Relaxed structures: La2Fe2In

In La2Fe2In, one In atom in 6 was replaced by Ag or Sn. All runs used one cell of 30 atoms, in which the atoms and the lattice relaxed.

La2Fe2In (P4/mbm), spin-polarized, relaxed in r2SCAN:
{"group": "P4/mbm", "cell": {"a": 7.438, "c": 4.349}, "sites": [["Fe", "4h", 0.1105, 0.3895, 0.5], ["In", "2b", 0, 0, 0.5], ["La", "4g", 0.1825, 0.6825, 0]]}

La2Fe2In (P4/mbm), spin-polarized, relaxed in PBEsol:
{"group": "P4/mbm", "cell": {"a": 7.137, "c": 4.294}, "sites": [["Fe", "4h", 0.108, 0.392, 0.5], ["In", "2b", 0, 0, 0.5], ["La", "4g", 0.1833, 0.6833, 0]]}

Ag substituting for In in La2Fe2In (P4/mbm), 1 in 6, spin-polarized, relaxed in r2SCAN:
{"group": "P4/m", "cell": {"a": 7.421, "c": 13.0}, "sites": [["Ag", "1a", 0, 0, 0], ["Fe", "4j", 0.1137, 0.3931, 0], ["Fe", "8l", 0.1116, 0.3901, 0.3318], ["In", "1c", 0.5, 0.5, 0], ["In", "2g", 0, 0, 0.333], ["In", "2h", 0.5, 0.5, 0.3306], ["La", "4k", 0.1816, 0.6824, 0.5], ["La", "8l", 0.1791, 0.6852, 0.1644]]}

Ag substituting for In in La2Fe2In (P4/mbm), 1 in 6, spin-polarized, relaxed in PBEsol:
{"group": "P4/m", "cell": {"a": 7.134, "c": 12.812}, "sites": [["Ag", "1a", 0, 0, 0], ["Fe", "4j", 0.1121, 0.3955, 0], ["Fe", "8l", 0.1086, 0.3924, 0.3318], ["In", "1c", 0.5, 0.5, 0], ["In", "2g", 0, 0, 0.3343], ["In", "2h", 0.5, 0.5, 0.33], ["La", "4k", 0.1842, 0.6821, 0.5], ["La", "8l", 0.1805, 0.6861, 0.164]]}

Sn substituting for In in La2Fe2In (P4/mbm), 1 in 6, spin-polarized, relaxed in r2SCAN:
{"group": "P4/m", "cell": {"a": 7.427, "c": 13.065}, "sites": [["Fe", "4j", 0.1104, 0.389, 0], ["Fe", "8l", 0.1107, 0.3891, 0.3332], ["In", "1c", 0.5, 0.5, 0], ["In", "2g", 0, 0, 0.3371], ["In", "2h", 0.5, 0.5, 0.3323], ["La", "4k", 0.1832, 0.6811, 0.5], ["La", "8l", 0.1812, 0.6841, 0.1665], ["Sn", "1a", 0, 0, 0]]}

Sn substituting for In in La2Fe2In (P4/mbm), 1 in 6, spin-polarized, relaxed in PBEsol:
{"group": "P4/m", "cell": {"a": 7.135, "c": 12.882}, "sites": [["Fe", "4j", 0.1066, 0.3891, 0], ["Fe", "8l", 0.1081, 0.3917, 0.3334], ["In", "1c", 0.5, 0.5, 0], ["In", "2g", 0, 0, 0.3354], ["In", "2h", 0.5, 0.5, 0.3319], ["La", "4k", 0.1846, 0.6827, 0.5], ["La", "8l", 0.1825, 0.6846, 0.1663], ["Sn", "1a", 0, 0, 0]]}
